Relaxed structures from a DFT study of Al on Si's site at the C core of the Lomer edge dislocation in SiC (F-43m)

They can include metastable forms and reference structures, such as a clean host or a free molecule. Learned potentials proposed many of the starting structures, and made any amorphous part.

The defect in the dipole's cell (AlC280Si279, net moment 1 μB), relaxed in r2SCAN:
560
Lattice="15.3561 -15.482 -1.5404 15.3562 15.482 1.5401 0 0 12.3218" pbc="T T T"
Si 15.323 -13.819 0
C 16.977 -12.724 0
C 13.94 -12.648 0
Si 15.75 -9.395 0
Si 18.829 -9.443 -0.001
Si 12.744 -9.314 0
Si 9.732 -9.205 -0.001
C 20.433 -8.354 -0.001
C 14.282 -8.259 0
C 17.317 -8.303 -0.001
C 8.188 -8.193 0
C 11.274 -8.204 0
Si 6.649 -5.161 0
Si 9.726 -5.161 0
Si 12.735 -5.071 -0.001
Si 15.732 -4.988 -0.001
Si 18.82 -4.951 -0.001
Si 21.965 -4.884 -0.001
Si 25.122 -4.884 -0.001
C 8.187 -4.176 0
C 5.177 -4.058 0
C 11.197 -4.057 0
C 14.165 -3.905 -0.001
C 17.215 -3.86 -0.001
C 20.338 -3.794 -0.001
C 26.749 -3.797 -0.001
C 23.542 -3.698 -0.001
Si 7.037 -1.04 0
Si 9.336 -1.038 0
Si 4.176 -0.677 0
Si 12.197 -0.677 -0.001
Si 1.122 -0.583 0
Si 15.249 -0.583 0
Si 18.351 -0.517 0
Si 28.724 -0.512 0.001
Si 21.531 -0.374 0.001
Si 25.522 -0.386 -0.007
C 15.064 -14.906 1.539
Si 14.078 -11.558 1.539
Si 17.126 -11.631 1.539
C 18.762 -10.56 1.54
C 15.67 -10.486 1.541
C 12.691 -10.357 1.549
Si 8.188 -7.182 1.54
Si 11.274 -7.185 1.54
Si 14.29 -7.193 1.541
Si 17.326 -7.192 1.54
Si 20.435 -7.206 1.54
Si 23.544 -7.21 1.54
C 6.64 -6.175 1.54
C 9.735 -6.175 1.54
C 12.779 -6.116 1.54
C 15.79 -6.08 1.54
C 18.868 -6.076 1.54
C 21.988 -6.038 1.54
Si 8.187 -3.174 1.54
Si 5.25 -3.016 1.54
Si 11.124 -3.015 1.54
Si 14.04 -2.821 1.54
Si 17.094 -2.759 1.54
Si 20.251 -2.673 1.54
Si 26.832 -2.673 1.54
Si 23.541 -2.546 1.54
C 6.77 -2.048 1.54
C 9.603 -2.047 1.54
C 3.929 -1.758 1.54
C 12.445 -1.757 1.54
C 15.464 -1.67 1.54
C 18.557 -1.613 1.54
C 28.524 -1.612 1.54
C 21.763 -1.487 1.54
C 25.309 -1.495 1.54
Si 6.236 1.435 1.54
Si 10.14 1.435 1.54
Si 3.052 1.598 1.54
Si 13.327 1.598 1.54
Si 16.417 1.662 1.54
Si 19.439 1.756 1.54
Si 27.655 1.783 1.54
Si 22.277 2.115 1.54
Al 24.887 2.063 1.54
C 8.189 2.408 1.54
C 4.783 2.655 1.54
C 11.596 2.655 1.54
C 14.763 2.756 1.54
C 17.815 2.828 1.54
C 20.7 3.043 1.54
C 26.465 3.111 1.54
C 23.526 3.353 1.539
Si 6.623 5.944 1.54
Si 9.754 5.943 1.54
Si 12.904 6.038 1.54
Si 15.985 6.084 1.54
Si 18.994 6.165 1.54
Si 22.003 6.276 1.54
C 8.188 7.109 1.54
C 11.3 7.127 1.54
C 14.418 7.176 1.54
C 17.454 7.218 1.54
C 20.46 7.277 1.54
Si 18.996 10.411 1.54
Si 12.912 10.53 1.54
Si 15.999 10.493 1.54
C 14.515 11.621 1.54
C 17.566 11.576 1.54
Si 15.311 -13.82 3.079
C 13.913 -12.652 3.079
C 16.967 -12.725 3.08
Si 15.749 -9.395 3.08
Si 18.828 -9.443 3.08
Si 12.744 -9.311 3.082
Si 9.731 -9.202 3.078
C 20.433 -8.354 3.08
C 14.282 -8.257 3.084
C 17.316 -8.303 3.081
C 8.188 -8.191 3.082
C 11.273 -8.202 3.082
Si 6.649 -5.16 3.08
Si 9.726 -5.16 3.08
Si 12.735 -5.07 3.08
Si 15.732 -4.988 3.081
Si 18.819 -4.95 3.08
Si 21.965 -4.884 3.08
Si 25.122 -4.884 3.08
C 8.187 -4.175 3.08
C 5.177 -4.058 3.08
C 11.197 -4.057 3.08
C 14.165 -3.905 3.08
C 17.215 -3.86 3.08
C 20.338 -3.794 3.081
C 26.749 -3.797 3.08
C 23.542 -3.698 3.081
Si 7.037 -1.04 3.08
Si 9.336 -1.038 3.08
Si 4.176 -0.677 3.08
Si 12.197 -0.677 3.08
Si 1.122 -0.583 3.08
Si 15.249 -0.583 3.08
Si 18.351 -0.517 3.08
Si 28.724 -0.512 3.078
Si 21.531 -0.374 3.079
Si 25.521 -0.385 3.087
C 5.897 0.377 3.08
C 10.478 0.377 3.08
C 2.798 0.515 3.08
C 13.576 0.515 3.08
C 16.663 0.576 3.08
C 19.758 0.67 3.08
C 27.314 0.676 3.077
C 22.736 1.034 3.093
Si 8.188 3.576 3.08
Si 4.908 3.761 3.08
Si 11.469 3.76 3.08
Si 14.609 3.849 3.08
Si 17.659 3.917 3.079
Si 20.612 4.107 3.077
Si 26.493 4.115 3.068
Si 23.548 4.294 3.065
C 6.598 4.782 3.08
C 9.78 4.782 3.08
C 12.972 4.92 3.08
C 16.068 4.991 3.08
C 19.054 5.108 3.079
C 22.012 5.278 3.086
C 25.079 5.278 3.083
Si 11.297 8.275 3.08
Si 14.407 8.287 3.08
Si 17.444 8.287 3.08
Si 20.458 8.297 3.08
C 9.743 9.443 3.08
C 12.865 9.404 3.08
C 15.943 9.4 3.08
C 18.953 9.365 3.08
Si 14.633 12.724 3.08
Si 17.689 12.661 3.08
C 16.265 13.812 3.08
C 24.296 0.983 3.16
C 15.064 -14.906 4.62
Si 14.072 -11.564 4.619
Si 17.121 -11.632 4.62
C 18.759 -10.561 4.62
C 15.663 -10.489 4.62
C 12.678 -10.372 4.62
Si 8.188 -7.179 4.62
Si 11.273 -7.183 4.621
Si 14.289 -7.192 4.622
Si 17.325 -7.193 4.621
Si 20.435 -7.206 4.621
Si 23.544 -7.211 4.62
C 6.64 -6.173 4.621
C 9.735 -6.173 4.621
C 12.779 -6.115 4.621
C 15.79 -6.079 4.622
C 18.867 -6.076 4.621
C 21.988 -6.038 4.621
Si 8.187 -3.173 4.62
Si 5.25 -3.016 4.62
Si 11.124 -3.015 4.62
Si 14.04 -2.82 4.62
Si 17.096 -2.759 4.62
Si 20.254 -2.671 4.621
Si 26.837 -2.677 4.624
Si 23.546 -2.546 4.622
C 6.77 -2.048 4.62
C 9.603 -2.047 4.62
C 3.929 -1.758 4.62
C 12.445 -1.757 4.62
C 15.465 -1.669 4.62
C 18.559 -1.612 4.62
C 28.526 -1.612 4.62
C 21.769 -1.486 4.621
C 25.322 -1.503 4.629
Si 6.234 1.435 4.62
Si 10.14 1.435 4.62
Si 3.046 1.597 4.62
Si 13.328 1.597 4.62
Si 16.418 1.661 4.62
Si 19.437 1.757 4.619
Si 27.644 1.759 4.616
Si 22.252 2.101 4.618
Si 24.83 2.096 4.61
C 8.188 2.408 4.62
C 4.779 2.655 4.62
C 11.596 2.655 4.62
C 14.764 2.756 4.62
C 17.816 2.829 4.62
C 20.698 3.05 4.619
C 26.384 3.052 4.615
C 23.541 3.328 4.616
Si 6.622 5.944 4.62
Si 9.754 5.943 4.62
Si 12.904 6.038 4.62
Si 15.985 6.084 4.62
Si 18.994 6.165 4.62
Si 22.001 6.281 4.621
C 8.188 7.109 4.62
C 11.3 7.127 4.62
C 14.418 7.176 4.62
C 17.454 7.218 4.62
C 20.459 7.279 4.622
Si 18.996 10.412 4.62
Si 12.912 10.53 4.62
Si 15.999 10.494 4.62
C 14.515 11.622 4.62
C 17.566 11.577 4.62
Si 15.311 -13.82 6.16
C 13.913 -12.653 6.161
C 16.967 -12.725 6.16
Si 15.746 -9.397 6.16
Si 18.827 -9.444 6.16
Si 12.737 -9.317 6.16
Si 9.73 -9.204 6.16
C 20.432 -8.355 6.16
C 14.277 -8.262 6.16
C 17.313 -8.305 6.16
C 8.187 -8.192 6.16
C 11.271 -8.204 6.16
Si 6.649 -5.159 6.16
Si 9.726 -5.158 6.16
Si 12.735 -5.069 6.16
Si 15.733 -4.986 6.161
Si 18.82 -4.95 6.161
Si 21.966 -4.884 6.161
Si 25.123 -4.885 6.161
C 8.187 -4.174 6.16
C 5.177 -4.057 6.161
C 11.197 -4.056 6.16
C 14.165 -3.904 6.16
C 17.216 -3.859 6.161
C 20.339 -3.793 6.161
C 26.751 -3.799 6.163
C 23.544 -3.699 6.162
Si 7.036 -1.039 6.16
Si 9.337 -1.038 6.16
Si 4.176 -0.677 6.161
Si 12.198 -0.676 6.16
Si 1.123 -0.582 6.16
Si 15.251 -0.583 6.16
Si 18.356 -0.516 6.16
Si 28.73 -0.516 6.16
Si 21.548 -0.37 6.159
Si 25.54 -0.372 6.159
C 5.896 0.377 6.16
C 10.479 0.377 6.16
C 2.797 0.515 6.161
C 13.577 0.515 6.16
C 16.666 0.576 6.16
C 19.765 0.672 6.16
C 27.321 0.672 6.16
C 22.741 1.057 6.161
C 24.346 1.056 6.167
Si 8.188 3.576 6.16
Si 4.906 3.76 6.16
Si 11.468 3.76 6.16
Si 14.609 3.849 6.16
Si 17.658 3.917 6.16
Si 20.609 4.105 6.16
Si 26.478 4.104 6.156
Si 23.544 4.295 6.157
C 6.596 4.782 6.16
C 9.779 4.782 6.16
C 12.972 4.92 6.161
C 16.068 4.991 6.16
C 19.053 5.109 6.16
C 22.012 5.272 6.161
C 25.074 5.273 6.16
Si 11.297 8.275 6.161
Si 14.407 8.287 6.16
Si 17.444 8.287 6.16
Si 20.458 8.299 6.161
C 9.743 9.443 6.161
C 12.865 9.404 6.161
C 15.943 9.4 6.16
C 18.952 9.366 6.161
Si 14.634 12.724 6.16
Si 17.69 12.661 6.16
C 16.266 13.812 6.161
C 15.064 -14.906 7.701
Si 14.072 -11.564 7.702
Si 17.121 -11.632 7.701
C 18.759 -10.561 7.701
C 15.663 -10.489 7.701
C 12.678 -10.372 7.701
Si 8.188 -7.179 7.7
Si 11.273 -7.183 7.7
Si 14.289 -7.192 7.699
Si 17.325 -7.193 7.7
Si 20.435 -7.206 7.701
Si 23.544 -7.211 7.701
C 6.64 -6.174 7.7
C 9.735 -6.173 7.7
C 12.779 -6.115 7.7
C 15.79 -6.079 7.699
C 18.868 -6.076 7.7
C 21.988 -6.039 7.701
Si 8.187 -3.173 7.701
Si 5.25 -3.015 7.701
Si 11.124 -3.015 7.701
Si 14.041 -2.82 7.701
Si 17.097 -2.758 7.701
Si 20.255 -2.669 7.701
Si 26.834 -2.672 7.701
Si 23.545 -2.543 7.701
C 6.771 -2.048 7.701
C 9.603 -2.047 7.701
C 3.929 -1.758 7.701
C 12.446 -1.757 7.701
C 15.465 -1.669 7.701
C 18.56 -1.611 7.701
C 28.527 -1.612 7.701
C 21.772 -1.482 7.701
C 25.317 -1.485 7.701
Si 6.234 1.435 7.701
Si 10.141 1.435 7.701
Si 3.046 1.597 7.701
Si 13.328 1.597 7.701
Si 16.419 1.661 7.701
Si 19.439 1.757 7.701
Si 27.647 1.758 7.701
Si 22.255 2.097 7.701
Si 24.835 2.1 7.701
C 8.188 2.408 7.701
C 4.779 2.655 7.701
C 11.596 2.655 7.701
C 14.764 2.756 7.701
C 17.817 2.829 7.701
C 20.701 3.049 7.701
C 26.387 3.052 7.701
C 23.543 3.329 7.701
Si 6.622 5.943 7.701
Si 9.754 5.943 7.701
Si 12.905 6.037 7.701
Si 15.985 6.084 7.701
Si 18.994 6.165 7.701
Si 22.002 6.279 7.701
C 8.188 7.108 7.701
C 11.3 7.126 7.701
C 14.419 7.175 7.701
C 17.454 7.218 7.701
C 20.46 7.277 7.701
Si 18.995 10.412 7.701
Si 12.913 10.529 7.702
Si 16 10.493 7.701
C 14.516 11.621 7.701
C 17.566 11.577 7.701
Si 15.31 -13.82 9.242
C 13.913 -12.652 9.242
C 16.967 -12.725 9.241
Si 15.749 -9.395 9.24
Si 18.828 -9.443 9.241
Si 12.744 -9.311 9.238
Si 9.731 -9.202 9.242
C 20.433 -8.354 9.241
C 14.282 -8.258 9.237
C 17.316 -8.303 9.24
C 8.188 -8.191 9.239
C 11.273 -8.202 9.238
Si 6.649 -5.16 9.241
Si 9.726 -5.16 9.241
Si 12.735 -5.07 9.241
Si 15.732 -4.988 9.24
Si 18.82 -4.95 9.24
Si 21.966 -4.884 9.24
Si 25.123 -4.885 9.24
C 8.187 -4.175 9.241
C 5.177 -4.058 9.241
C 11.197 -4.057 9.241
C 14.165 -3.905 9.241
C 17.216 -3.859 9.24
C 20.339 -3.793 9.24
C 26.751 -3.799 9.238
C 23.544 -3.699 9.239
Si 7.037 -1.039 9.241
Si 9.337 -1.038 9.241
Si 4.176 -0.677 9.241
Si 12.198 -0.677 9.241
Si 1.123 -0.582 9.241
Si 15.251 -0.583 9.241
Si 18.356 -0.516 9.241
Si 28.73 -0.516 9.242
Si 21.548 -0.37 9.243
Si 25.54 -0.372 9.243
C 5.896 0.377 9.241
C 10.479 0.377 9.241
C 2.797 0.515 9.241
C 13.577 0.515 9.241
C 16.666 0.576 9.241
C 19.765 0.672 9.242
C 27.321 0.672 9.242
C 22.741 1.057 9.24
C 24.346 1.056 9.234
Si 8.188 3.576 9.241
Si 4.906 3.76 9.241
Si 11.469 3.76 9.241
Si 14.609 3.849 9.241
Si 17.658 3.917 9.241
Si 20.608 4.105 9.241
Si 26.478 4.104 9.245
Si 23.544 4.295 9.244
C 6.596 4.782 9.241
C 9.779 4.782 9.241
C 12.972 4.92 9.241
C 16.068 4.991 9.241
C 19.053 5.109 9.241
C 22.012 5.273 9.24
C 25.074 5.273 9.241
Si 11.298 8.274 9.241
Si 14.408 8.286 9.241
Si 17.444 8.287 9.241
Si 20.458 8.299 9.24
C 9.744 9.442 9.241
C 12.867 9.402 9.241
C 15.943 9.399 9.241
C 18.952 9.366 9.24
Si 14.635 12.723 9.241
Si 17.689 12.662 9.241
C 16.265 13.812 9.241
C 15.064 -14.906 10.782
Si 14.078 -11.558 10.782
Si 17.126 -11.631 10.781
C 18.762 -10.56 10.781
C 15.67 -10.486 10.78
C 12.691 -10.357 10.772
Si 8.188 -7.182 10.781
Si 11.274 -7.185 10.781
Si 14.29 -7.193 10.78
Si 17.326 -7.193 10.781
Si 20.435 -7.206 10.781
Si 23.544 -7.211 10.781
C 6.64 -6.175 10.781
C 9.735 -6.175 10.781
C 12.779 -6.116 10.781
C 15.79 -6.08 10.78
C 18.868 -6.076 10.781
C 21.989 -6.038 10.781
Si 8.187 -3.174 10.781
Si 5.25 -3.016 10.781
Si 11.124 -3.015 10.781
Si 14.04 -2.821 10.781
Si 17.095 -2.759 10.781
Si 20.254 -2.672 10.78
Si 26.837 -2.677 10.778
Si 23.546 -2.546 10.779
C 6.771 -2.048 10.781
C 9.603 -2.047 10.781
C 3.929 -1.758 10.781
C 12.445 -1.757 10.781
C 15.464 -1.67 10.781
C 18.559 -1.612 10.781
C 28.526 -1.612 10.782
C 21.769 -1.486 10.78
C 25.322 -1.503 10.772
Si 6.234 1.435 10.781
Si 10.141 1.435 10.781
Si 3.046 1.597 10.782
Si 13.328 1.597 10.781
Si 16.418 1.661 10.781
Si 19.437 1.757 10.782
Si 27.644 1.759 10.785
Si 22.252 2.101 10.783
Si 24.83 2.097 10.791
C 8.188 2.408 10.781
C 4.779 2.655 10.781
C 11.596 2.655 10.781
C 14.764 2.756 10.781
C 17.816 2.829 10.781
C 20.698 3.05 10.782
C 26.384 3.052 10.786
C 23.541 3.329 10.785
Si 6.623 5.943 10.781
Si 9.754 5.943 10.781
Si 12.905 6.037 10.781
Si 15.985 6.084 10.781
Si 18.994 6.165 10.782
Si 22.001 6.281 10.781
C 8.188 7.108 10.781
C 11.3 7.126 10.781
C 14.419 7.175 10.781
C 17.454 7.218 10.781
C 20.459 7.279 10.779
Si 18.996 10.411 10.781
Si 12.914 10.528 10.78
Si 16 10.493 10.781
C 14.516 11.621 10.781
C 17.566 11.576 10.781
C 24.296 0.983 12.24
C 5.897 0.377 12.321
C 10.478 0.377 12.322
C 2.798 0.515 12.322
C 13.576 0.515 12.321
C 16.663 0.576 12.321
C 19.758 0.67 12.322
C 27.314 0.675 12.324
C 22.736 1.034 12.307
Si 8.188 3.576 12.321
Si 4.908 3.761 12.321
Si 11.469 3.76 12.322
Si 14.609 3.849 12.322
Si 17.659 3.917 12.322
Si 20.612 4.107 12.324
Si 26.493 4.115 12.333
Si 23.548 4.294 12.336
C 6.598 4.782 12.321
C 9.78 4.782 12.322
C 12.972 4.92 12.322
C 16.068 4.991 12.321
C 19.054 5.108 12.322
C 22.012 5.278 12.315
C 25.079 5.278 12.318
Si 11.298 8.275 12.321
Si 14.407 8.287 12.322
Si 17.444 8.287 12.321
Si 20.458 8.297 12.321
C 9.744 9.443 12.321
C 12.865 9.404 12.321
C 15.943 9.4 12.321
C 18.953 9.365 12.321
Si 14.635 12.724 12.322
Si 17.69 12.661 12.321
C 16.266 13.812 12.321
